Relaxed crystal structures

ZnGeP2 (I-42d), relaxed in HSEsol:
{"group": "I-42d", "cell": {"a": 5.424, "c": 10.655}, "sites": [["Zn", "4a", 0, 0, 0], ["Ge", "4b", 0, 0, 0.5], ["P", "8d", 0.256, 0.25, 0.125]]}

CaGeN2 (I-42d), relaxed in HSEsol:
{"group": "I-42d", "cell": {"a": 5.375, "c": 7.102}, "sites": [["Ge", "4a", 0, 0, 0], ["Ca", "4b", 0, 0, 0.5], ["N", "8d", 0.1705, 0.25, 0.125]]}

ZnGeN2 (I-42d), relaxed in HSEsol:
{"group": "I-42d", "cell": {"a": 4.518, "c": 8.681}, "sites": [["Ge", "4a", 0, 0, 0], ["Zn", "4b", 0, 0, 0.5], ["N", "8d", 0.2172, 0.25, 0.125]]}

CdGeN2 (I-42d), relaxed in HSEsol:
{"group": "I-42d", "cell": {"a": 4.857, "c": 8.604}, "sites": [["Ge", "4a", 0, 0, 0], ["Cd", "4b", 0, 0, 0.5], ["N", "8d", 0.183, 0.25, 0.125]]}

CdGeN2 (I-42d), relaxed in r2SCAN:
{"group": "I-42d", "cell": {"a": 4.92, "c": 8.623}, "sites": [["Ge", "4a", 0, 0, 0], ["Cd", "4b", 0, 0, 0.5], ["N", "8d", 0.1814, 0.25, 0.125]]}

GeSiC2 (I-42d), relaxed in HSEsol:
{"group": "I-42d", "cell": {"a": 4.434, "c": 8.863}, "sites": [["Ge", "4a", 0, 0, 0], ["Si", "4b", 0, 0, 0.5], ["C", "8d", 0.2665, 0.25, 0.125]]}

Cu2GeN2 (I-42d), relaxed in HSEsol:
{"group": "I-42d", "cell": {"a": 5.434, "c": 6.965}, "sites": [["Ge", "4a", 0, 0, 0], ["Cu", "8d", 0.5327, 0.25, 0.125], ["N", "8d", 0.1676, 0.25, 0.125]]}

GeS2 (I-42d), relaxed in HSEsol:
{"group": "I-42d", "cell": {"a": 5.608, "c": 8.926}, "sites": [["Ge", "4a", 0, 0, 0], ["S", "8d", 0.2312, 0.25, 0.125]]}

CdGeN2 (Pmc21), relaxed in HSEsol:
{"group": "Pmc2_1", "cell": {"a": 3.136, "b": 6.021, "c": 5.392}, "sites": [["Ge", "2a", 0, 0.1485, 0], ["Cd", "2b", 0.5, 0.6622, -0.0017], ["N", "2a", 0, 0.1195, 0.3397], ["N", "2b", 0.5, 0.6969, 0.4131]]}

CdGeN2 (R-3m), relaxed in HSEsol:
{"group": "R-3m", "cell": {"a": 3.005, "c": 16.245}, "sites": [["Cd", "3a", 0, 0, 0], ["Ge", "3b", 0, 0, 0.5], ["N", "6c", 0, 0, 0.2316]]}
